Relaxed surfaces of ScSiTe3 (R-3)

Miller indices refer to the conventional cell with roughly a = 7.0 Å, c = 21.3 Å. A slab's termination, or an adsorbate's site, needn't be the most stable one. Unless it was free, the lattice is the bulk crystal's, which may come from another functional.

A (0001) slab (4 Sc, 4 Si and 12 Te atoms), relaxed in r2SCAN+rVV10:
20
Lattice="7.0248 0 0 -3.5124 6.0837 0 0 0 25.753" pbc="T T F"
Te 2.412 0.003 7.45
Te 5.816 2.087 7.45
Te 2.309 3.993 7.45
Si 0 0 8.161
Sc 3.512 2.028 9.31
Sc 0 4.056 9.299
Si 0 0 10.447
Te 1.203 2.091 11.156
Te -2.304 3.996 11.156
Te 1.1 6.08 11.156
Te 2.304 0.059 14.597
Te 5.822 1.965 14.597
Te 2.412 4.059 14.597
Si 0 4.056 15.306
Sc 3.512 2.028 16.443
Sc 0 0 16.454
Si 0 4.056 17.592
Te 4.716 0.062 18.303
Te 1.209 1.968 18.303
Te 4.613 4.053 18.303
